Relaxed structures from a DFT study of the reaction H* + H* → H2(g) (recombinative desorption) at two top atoms that surface each other across a trough (Ge-H and Ge-H) on H-covered Ge(110)

They can include metastable forms and reference structures, such as a clean host or a free molecule. Learned potentials proposed many of the starting structures, and made any amorphous part.

A slab (Ge60H24), relaxed in r2SCAN+rVV10 with the first 24 atoms held:
84
Lattice="12.0007 0 0 0 11.3144 0 0 0 25" pbc="T T F"
H 0 0.889 6
H 4 0.889 6
H 8.001 0.889 6
H 2 3.354 6
H 6 3.354 6
H 10.001 3.354 6
H 0 6.546 6
H 4 6.546 6
H 8.001 6.546 6
H 2 9.011 6
H 6 9.011 6
H 10.001 9.011 6
Ge 0 0 7.257
Ge 4 0 7.257
Ge 8.001 0 7.257
Ge 2 4.243 7.257
Ge 6 4.243 7.257
Ge 10.001 4.243 7.257
Ge 0 5.657 7.257
Ge 4 5.657 7.257
Ge 8.001 5.657 7.257
Ge 2 9.9 7.257
Ge 6 9.9 7.257
Ge 10.001 9.9 7.257
Ge 0 1.415 9.236
Ge 4 1.415 9.236
Ge 8.001 1.415 9.236
Ge 2 2.827 9.236
Ge 6 2.827 9.236
Ge 10.001 2.827 9.236
Ge 0 7.073 9.236
Ge 4 7.073 9.236
Ge 8 7.073 9.236
Ge 2 8.484 9.236
Ge 6 8.484 9.236
Ge 10.001 8.485 9.236
Ge 0 0 11.227
Ge 4 0.001 11.228
Ge 8 0.001 11.227
Ge 2 4.242 11.228
Ge 6 4.242 11.227
Ge 10 4.242 11.227
Ge 0 5.658 11.227
Ge 4 5.658 11.227
Ge 8 5.658 11.227
Ge 2 9.899 11.228
Ge 6 9.899 11.227
Ge 10.001 9.899 11.228
Ge 0 1.414 13.221
Ge 4 1.415 13.221
Ge 8 1.414 13.22
Ge 2 2.828 13.221
Ge 6 2.828 13.22
Ge 10 2.828 13.22
Ge 0 7.071 13.221
Ge 4.001 7.072 13.221
Ge 8 7.072 13.22
Ge 2 8.485 13.221
Ge 6 8.485 13.22
Ge 10.001 8.485 13.221
Ge 2 4.257 15.192
Ge 6 4.258 15.192
Ge 10 4.257 15.192
Ge 0 5.64 15.191
Ge 4 5.642 15.193
Ge 8.001 5.641 15.191
Ge 2 9.914 15.193
Ge 6.001 9.915 15.192
Ge 10.001 9.915 15.192
Ge 0 11.299 15.193
Ge 4 11.298 15.192
Ge 8.001 11.299 15.191
H 0 0.88 16.446
H 4.001 0.879 16.446
H 8.001 0.88 16.445
H 2.001 3.362 16.446
H 6 3.362 16.446
H 10.001 3.362 16.446
H 0 6.535 16.445
H 4 6.537 16.446
H 8.001 6.536 16.446
H 2 9.019 16.447
H 6.001 9.02 16.447
H 10 9.021 16.447

A slab (Ge60H22), relaxed in r2SCAN+rVV10 with the first 24 atoms held:
82
Lattice="12.0007 0 0 0 11.3144 0 0 0 25" pbc="T T F"
H 0 0.889 6
H 4 0.889 6
H 8.001 0.889 6
H 2 3.354 6
H 6 3.354 6
H 10.001 3.354 6
H 0 6.546 6
H 4 6.546 6
H 8.001 6.546 6
H 2 9.011 6
H 6 9.011 6
H 10.001 9.011 6
Ge 0 0 7.257
Ge 4 0 7.257
Ge 8.001 0 7.257
Ge 2 4.243 7.257
Ge 6 4.243 7.257
Ge 10.001 4.243 7.257
Ge 0 5.657 7.257
Ge 4 5.657 7.257
Ge 8.001 5.657 7.257
Ge 2 9.9 7.257
Ge 6 9.9 7.257
Ge 10.001 9.9 7.257
Ge -0.001 1.415 9.238
Ge 4 1.416 9.238
Ge 8.001 1.415 9.237
Ge 2 2.826 9.237
Ge 6.001 2.827 9.237
Ge 10 2.828 9.237
Ge 0 7.071 9.237
Ge 4 7.076 9.234
Ge 8.001 7.073 9.237
Ge 2 8.483 9.234
Ge 6.001 8.486 9.236
Ge 10.001 8.485 9.237
Ge 0.001 -0.001 11.231
Ge 4 0 11.231
Ge 7.999 0.002 11.229
Ge 1.999 4.241 11.231
Ge 6.001 4.243 11.23
Ge 10.002 4.24 11.229
Ge -0.001 5.658 11.229
Ge 4 5.653 11.224
Ge 8.002 5.659 11.23
Ge 2 9.902 11.227
Ge 6.001 9.899 11.229
Ge 9.999 9.898 11.232
Ge 0.001 1.407 13.229
Ge 3.999 1.413 13.227
Ge 8.002 1.414 13.226
Ge 2.002 2.825 13.225
Ge 5.999 2.832 13.225
Ge 10 2.827 13.224
Ge 0.001 7.071 13.221
Ge 3.999 7.074 13.23
Ge 8 7.072 13.223
Ge 2.001 8.484 13.233
Ge 6 8.485 13.22
Ge 10.001 8.484 13.224
Ge 2.005 4.271 15.206
Ge 5.99 4.275 15.209
Ge 9.999 4.257 15.194
Ge 8.001 5.642 15.195
Ge 11.997 5.642 15.192
Ge 3.994 5.672 15.221
Ge 2.006 9.872 15.234
Ge 6.003 9.913 15.192
Ge 10.001 9.913 15.196
Ge 0.015 11.276 15.21
Ge 3.991 11.279 15.206
Ge 8.002 11.297 15.194
H 4.006 0.876 16.448
H 8.002 0.879 16.447
H 1.989 3.359 16.447
H 6.008 3.361 16.449
H 9.998 3.359 16.446
H 8.016 6.543 16.445
H 11.988 6.548 16.438
H 6.01 9.005 16.437
H 9.986 9.012 16.446
H 11.998 0.873 16.452

A slab (Ge60H22), relaxed in r2SCAN+rVV10 with the first 24 atoms held:
82
Lattice="12.0007 0 0 0 11.3144 0 0 0 25" pbc="T T F"
H 0 0.889 6
H 4 0.889 6
H 8.001 0.889 6
H 2 3.354 6
H 6 3.354 6
H 10.001 3.354 6
H 0 6.546 6
H 4 6.546 6
H 8.001 6.546 6
H 2 9.011 6
H 6 9.011 6
H 10.001 9.011 6
Ge 0 0 7.257
Ge 4 0 7.257
Ge 8.001 0 7.257
Ge 2 4.243 7.257
Ge 6 4.243 7.257
Ge 10.001 4.243 7.257
Ge 0 5.657 7.257
Ge 4 5.657 7.257
Ge 8.001 5.657 7.257
Ge 2 9.9 7.257
Ge 6 9.9 7.257
Ge 10.001 9.9 7.257
Ge 4 1.409 9.243
Ge 8.005 1.413 9.239
Ge 11.996 1.409 9.241
Ge 1.999 2.818 9.227
Ge 5.999 2.82 9.23
Ge 10.003 2.828 9.236
Ge 0.001 7.071 9.237
Ge 3.997 7.087 9.227
Ge 8.003 7.07 9.239
Ge 1.994 8.492 9.244
Ge 6.005 8.487 9.237
Ge 10.002 8.488 9.241
Ge 0.011 0.001 11.235
Ge 7.999 -0.001 11.23
Ge 1.988 4.235 11.221
Ge 6.006 4.236 11.227
Ge 10.009 4.23 11.236
Ge 3.996 5.631 11.2
Ge 8.01 5.65 11.23
Ge 11.997 5.662 11.233
Ge 6 9.9 11.228
Ge 10.006 9.895 11.242
Ge 3.99 11.305 11.231
Ge 1.994 9.882 11.255
Ge 8.014 1.397 13.24
Ge 2.003 2.776 13.178
Ge 5.977 2.78 13.188
Ge 10.019 2.8 13.224
Ge 0.029 7.093 13.211
Ge 8.007 7.076 13.212
Ge 3.966 7.156 13.165
Ge 6.02 8.499 13.229
Ge 10.01 8.49 13.245
Ge 3.988 1.351 13.268
Ge 11.998 1.35 13.277
Ge 1.974 8.582 13.335
Ge 3.989 5.478 14.886
Ge 1.953 4.232 15.18
Ge 6.032 4.24 15.185
Ge 10.004 4.235 15.189
Ge 8.022 5.644 15.182
Ge 11.978 5.655 15.179
Ge 5.969 9.934 15.199
Ge 10.039 9.933 15.21
Ge 0.132 11.2 15.241
Ge 3.879 11.2 15.23
Ge 8.004 11.273 15.204
Ge 2.012 9.606 15.599
H 4.023 0.861 16.424
H 7.999 0.881 16.44
H 11.99 0.862 16.433
H 2.071 3.342 16.428
H 5.921 3.357 16.439
H 6.017 8.976 16.409
H 9.98 8.996 16.435
H 10.001 3.363 16.458
H 0.01 6.507 16.459
H 7.995 6.506 16.456

A slab (Ge60H22), relaxed in r2SCAN+rVV10 with the first 24 atoms held:
82
Lattice="12.0007 0 0 0 11.3144 0 0 0 25" pbc="T T F"
H 0 0.889 6
H 4 0.889 6
H 8.001 0.889 6
H 2 3.354 6
H 6 3.354 6
H 10.001 3.354 6
H 0 6.546 6
H 4 6.546 6
H 8.001 6.546 6
H 2 9.011 6
H 6 9.011 6
H 10.001 9.011 6
Ge 0 0 7.257
Ge 4 0 7.257
Ge 8.001 0 7.257
Ge 2 4.243 7.257
Ge 6 4.243 7.257
Ge 10.001 4.243 7.257
Ge 0 5.657 7.257
Ge 4 5.657 7.257
Ge 8.001 5.657 7.257
Ge 2 9.9 7.257
Ge 6 9.9 7.257
Ge 10.001 9.9 7.257
Ge 0.001 1.423 9.23
Ge 4.002 1.425 9.228
Ge 7.998 1.415 9.236
Ge 2 2.834 9.243
Ge 6.005 2.833 9.241
Ge 9.996 2.83 9.239
Ge 4.006 7.065 9.244
Ge 7.999 7.069 9.241
Ge 11.996 7.071 9.237
Ge 2.004 8.47 9.227
Ge 5.999 8.486 9.236
Ge 9.998 8.487 9.239
Ge 4.013 0.008 11.221
Ge 7.993 0.012 11.236
Ge 11.995 0.007 11.227
Ge 5.99 4.242 11.235
Ge 10.002 4.244 11.229
Ge 2.011 4.252 11.231
Ge 0.001 5.658 11.228
Ge 7.995 5.662 11.242
Ge 2.005 9.926 11.2
Ge 6.004 9.895 11.232
Ge 9.991 9.908 11.23
Ge 4.006 5.675 11.255
Ge 7.982 1.443 13.223
Ge 0.023 1.463 13.189
Ge 3.997 1.466 13.178
Ge 9.987 2.845 13.239
Ge 7.991 7.068 13.244
Ge 11.982 7.059 13.229
Ge 2.034 8.403 13.166
Ge 5.971 8.465 13.211
Ge 9.994 8.481 13.212
Ge 2.013 2.892 13.267
Ge 6.002 2.892 13.277
Ge 4.026 6.977 13.334
Ge 2.011 10.073 14.895
Ge 4.045 0.01 15.179
Ge 7.997 0.008 15.189
Ge 11.97 0.002 15.184
Ge 9.998 4.284 15.203
Ge 2.119 4.356 15.233
Ge 5.872 4.358 15.243
Ge 0.03 5.625 15.199
Ge 7.964 5.626 15.21
Ge 6.022 9.903 15.178
Ge 9.98 9.913 15.182
Ge 3.988 5.949 15.596
H 0.078 0.886 16.438
H 3.93 0.902 16.427
H 1.973 3.381 16.425
H 6.015 3.381 16.435
H 10.003 3.362 16.439
H 8.025 6.562 16.435
H 11.982 6.583 16.408
H 8 0.879 16.458
H 5.989 9.051 16.458
H 10.006 9.051 16.456
